Relaxed crystal structures

In2B3 (Immm), relaxed in r2SCAN:
{"group": "Immm", "cell": {"a": 2.945, "b": 3.446, "c": 15.08}, "sites": [["In", "4i", 0, 0, 0.3444], ["B", "2b", 0, 0.5, 0.5], ["B", "4g", 0, 0.2528, 0]]}

In2B3 (P-3m1), relaxed in r2SCAN:
{"group": "P-3m1", "cell": {"a": 4.886, "c": 59.721}, "sites": [["B", "6i", 0.2148, 0.7852, 0.0577], ["B", "6i", 0.4519, 0.5481, 0.0122], ["B", "6i", 0.5298, 0.4702, 0.04], ["B", "6i", 0.1369, 0.8631, 0.0299], ["B", "6i", 0.8826, 0.1174, 0.1276], ["B", "6i", 0.1182, 0.8818, 0.082], ["B", "6i", 0.1961, 0.8039, 0.1101], ["B", "6i", 0.804, 0.196, 0.0997], ["In", "2d", "2/3", "1/3", 0.1522], ["In", "2d", "1/3", "2/3", 0.1739], ["In", "2c", 0, 0, 0.197], ["In", "2d", "2/3", "1/3", 0.2185], ["In", "2d", "1/3", "2/3", 0.2394], ["In", "2c", 0, 0, 0.2639], ["In", "2d", "2/3", "1/3", 0.2858], ["In", "2d", "1/3", "2/3", 0.3089], ["In", "2c", 0, 0, 0.3304], ["In", "2d", "2/3", "1/3", 0.3534], ["In", "2d", "1/3", "2/3", 0.3764], ["In", "2c", 0, 0, 0.3979], ["In", "2d", "2/3", "1/3", 0.4218], ["In", "2d", "1/3", "2/3", 0.4433], ["In", "2c", 0, 0, 0.4662], ["In", "2d", "2/3", "1/3", 0.4884]]}

In2B3 (C2/m), relaxed in r2SCAN:
{"group": "C2/m", "cell": {"a": 8.852, "b": 4.888, "c": 57.613, "beta": 85.59}, "sites": [["B", "4i", 0.2516, 0, 0.0592], ["B", "4i", 0.0577, 0, 0.0108], ["B", "8j", 0.3194, 0.1781, 0.0343], ["B", "8j", -0.0099, 0.1781, 0.0356], ["B", "4i", 0.0484, 0, 0.0607], ["B", "4i", 0.2607, 0, 0.0092], ["B", "8j", 0.1491, 0.2949, 0.0504], ["B", "8j", 0.1603, 0.2949, 0.0195], ["B", "4i", 0.553, 0, 0.129], ["B", "4i", 0.3674, 0, 0.0807], ["B", "8j", 0.629, 0.1779, 0.1043], ["B", "8j", 0.3003, 0.1782, 0.1057], ["B", "4i", 0.3596, 0, 0.131], ["B", "4i", 0.5708, 0, 0.0792], ["B", "8j", 0.4601, 0.3092, 0.1201], ["B", "8j", 0.4702, 0.2933, 0.0893], ["In", "4i", 0.7443, 0, 0.1523], ["In", "4i", 0.2902, 0, 0.1757], ["In", "4i", -0.0291, 0, 0.191], ["In", "4i", 0.7508, 0, 0.2364], ["In", "4i", 0.4466, 0, 0.2231], ["In", "4i", 0.2268, 0, 0.2688], ["In", "4i", 0.9101, 0, 0.2836], ["In", "4i", 0.353, 0, 0.3176], ["In", "4i", 0.0217, 0, 0.3354], ["In", "4i", 0.6929, 0, 0.3578], ["In", "4i", 0.3639, 0, 0.3812], ["In", "4i", 0.026, 0, 0.4016], ["In", "4i", 0.6849, 0, 0.4237], ["In", "4i", 0.3456, 0, 0.4457], ["In", "4i", 0.0063, 0, 0.4676], ["In", "4i", 0.6687, 0, 0.4889]]}

In2B3 (C2/m), relaxed in r2SCAN:
{"group": "C2/m", "cell": {"a": 8.827, "b": 4.92, "c": 58.202, "beta": 86.42}, "sites": [["B", "4i", 0.258, 0, 0.0585], ["B", "4i", 0.059, 0, 0.0107], ["B", "8j", 0.3234, 0.1775, 0.0339], ["B", "8j", -0.0062, 0.1774, 0.0352], ["B", "4i", 0.0545, 0, 0.0601], ["B", "4i", 0.2623, 0, 0.0091], ["B", "8j", 0.1545, 0.2936, 0.0498], ["B", "8j", 0.1626, 0.2937, 0.0193], ["B", "4i", 0.5672, 0, 0.1275], ["B", "4i", 0.3763, 0, 0.0797], ["B", "8j", 0.6407, 0.1772, 0.1031], ["B", "8j", 0.3117, 0.1776, 0.1044], ["B", "4i", 0.3733, 0, 0.1294], ["B", "4i", 0.5801, 0, 0.0781], ["B", "8j", 0.4731, 0.3085, 0.1187], ["B", "8j", 0.4801, 0.2919, 0.0882], ["In", "4i", 0.7611, 0, 0.1505], ["In", "4i", 0.3064, 0, 0.1733], ["In", "4i", -0.0119, 0, 0.1886], ["In", "4i", 0.4686, 0, 0.2197], ["In", "4i", 0.7744, 0, 0.2333], ["In", "4i", 0.252, 0, 0.2646], ["In", "4i", -0.0636, 0, 0.279], ["In", "4i", 0.4234, 0, 0.3102], ["In", "4i", 0.728, 0, 0.3245], ["In", "4i", 0.216, 0, 0.3558], ["In", "4i", -0.1009, 0, 0.3701], ["In", "4i", 0.3858, 0, 0.4015], ["In", "4i", 0.6912, 0, 0.4157], ["In", "4i", 0.1768, 0, 0.4472], ["In", "4i", -0.1401, 0, 0.4615], ["In", "4i", 0.3476, 0, 0.4928]]}

In2B3 (P21/m), relaxed in r2SCAN:
{"group": "P2_1/m", "cell": {"a": 5.068, "b": 4.838, "c": 49.944, "beta": 92.61}, "sites": [["B", "2e", 0.6141, 0.25, 0.0338], ["B", "2e", 0.9448, 0.25, 0.0367], ["B", "4f", 0.4568, 0.4288, 0.0587], ["B", "4f", 0.1018, 0.4289, 0.0117], ["B", "2e", 0.1584, 0.25, 0.0664], ["B", "2e", 0.4004, 0.25, 0.0042], ["B", "4f", 0.4167, 0.5465, 0.0248], ["B", "4f", 0.1419, 0.5468, 0.0457], ["B", "2e", 0.1682, 0.75, 0.1055], ["B", "2e", 0.4975, 0.75, 0.107], ["B", "4f", 0.9887, 0.5729, 0.1294], ["B", "4f", 0.6594, 0.5729, 0.0819], ["B", "2e", 0.7016, 0.75, 0.1358], ["B", "2e", 0.9594, 0.75, 0.0751], ["B", "4f", 0.9728, 0.453, 0.0954], ["B", "4f", 0.6864, 0.435, 0.1153], ["In", "2e", 0.1359, 0.25, 0.1619], ["In", "2e", 0.4496, 0.75, 0.1722], ["In", "2e", 0.6821, 0.25, 0.2009], ["In", "2e", 0.1835, 0.25, 0.2376], ["In", "2e", 0.6155, 0.75, 0.239], ["In", "2e", 0.1495, 0.75, 0.2799], ["In", "2e", 0.7203, 0.25, 0.2828], ["In", "2e", 0.241, 0.25, 0.3248], ["In", "2e", 0.6812, 0.75, 0.3264], ["In", "2e", 0.1966, 0.75, 0.369], ["In", "2e", 0.7565, 0.25, 0.3692], ["In", "2e", 0.268, 0.25, 0.4128], ["In", "2e", 0.7096, 0.75, 0.4124], ["In", "2e", 0.2173, 0.75, 0.4563], ["In", "2e", 0.7754, 0.25, 0.4566], ["In", "2e", 0.2797, 0.25, 0.5005]]}

In2B3 (Fm-3), relaxed in r2SCAN:
{"group": "Fm-3", "cell": {"a": 11.368}, "sites": [["B", "48h", 0, 0.081, 0.1254], ["In", "24d", 0, 0.25, 0.25], ["In", "8c", 0.25, 0.25, 0.25]]}

In2B3 (C2/m), relaxed in r2SCAN:
{"group": "C2/m", "cell": {"a": 8.851, "b": 4.873, "c": 59.047, "beta": 89.04}, "sites": [["B", "4i", 0.2746, 0, 0.0576], ["B", "4i", 0.0619, 0, 0.0105], ["B", "8j", 0.3327, 0.1784, 0.0334], ["B", "8j", 0.004, 0.1784, 0.0347], ["B", "4i", 0.0721, 0, 0.0591], ["B", "4i", 0.2642, 0, 0.009], ["B", "8j", 0.1687, 0.2954, 0.0491], ["B", "8j", 0.1678, 0.2955, 0.019], ["B", "4i", 0.6019, 0, 0.1253], ["B", "4i", 0.3985, 0, 0.0786], ["B", "8j", 0.6694, 0.1784, 0.1016], ["B", "8j", 0.3411, 0.1791, 0.1028], ["B", "4i", 0.4094, 0, 0.1271], ["B", "4i", 0.6016, 0, 0.0771], ["B", "8j", 0.5059, 0.3116, 0.1169], ["B", "8j", 0.5049, 0.294, 0.0869], ["In", "4i", 0.7895, 0, 0.1513], ["In", "4i", 0.4487, 0, 0.1689], ["In", "4i", 0.9212, 0, 0.1988], ["In", "4i", 0.2252, 0, 0.2134], ["In", "4i", 0.7105, 0, 0.2447], ["In", "4i", 0.3979, 0, 0.259], ["In", "4i", -0.1075, 0, 0.2904], ["In", "4i", 0.2003, 0, 0.3042], ["In", "4i", 0.6957, 0, 0.3356], ["In", "4i", 0.385, 0, 0.3495], ["In", "4i", -0.1302, 0, 0.3815], ["In", "4i", 0.1807, 0, 0.3943], ["In", "4i", 0.6863, 0, 0.4276], ["In", "4i", 0.3629, 0, 0.4407], ["In", "4i", 0.013, 0, 0.4665], ["In", "4i", 0.3354, 0, 0.4928]]}

In2B3 (P21/c), relaxed in r2SCAN:
{"group": "P2_1/c", "cell": {"a": 29.299, "b": 4.834, "c": 8.85, "beta": 93.53}, "sites": [["In", "4e", 0.0162, 0.0771, 0.3433], ["In", "4e", 0.0681, 0.5742, 0.5347], ["In", "4e", 0.12, 0.0811, 0.3685], ["In", "4e", 0.1534, 0.5845, 0.1942], ["In", "4e", 0.2046, 0.0844, 0.0207], ["In", "4e", 0.2562, 0.5872, 0.2054], ["In", "4e", 0.2939, 0.098, 0.376], ["In", "4e", 0.3324, 0.6175, 0.5182], ["B", "4e", 0.381, 0.504, 0.8971], ["B", "4e", 0.3843, 0.5015, 0.7061], ["B", "4e", 0.4008, 0.1871, 0.8058], ["B", "4e", 0.4016, 0.6857, 0.3054], ["B", "4e", 0.4294, 0.1793, 0.4778], ["B", "4e", 0.4304, 0.6805, 0.978], ["B", "4e", 0.4318, 0.1794, 0.1507], ["B", "4e", 0.4327, 0.678, 0.6505], ["B", "4e", 0.4617, 0.205, 0.8223], ["B", "4e", 0.4624, 0.704, 0.3221], ["B", "4e", 0.4788, 0.0011, 0.4325], ["B", "4e", 0.4819, 0.4991, 0.7306]]}
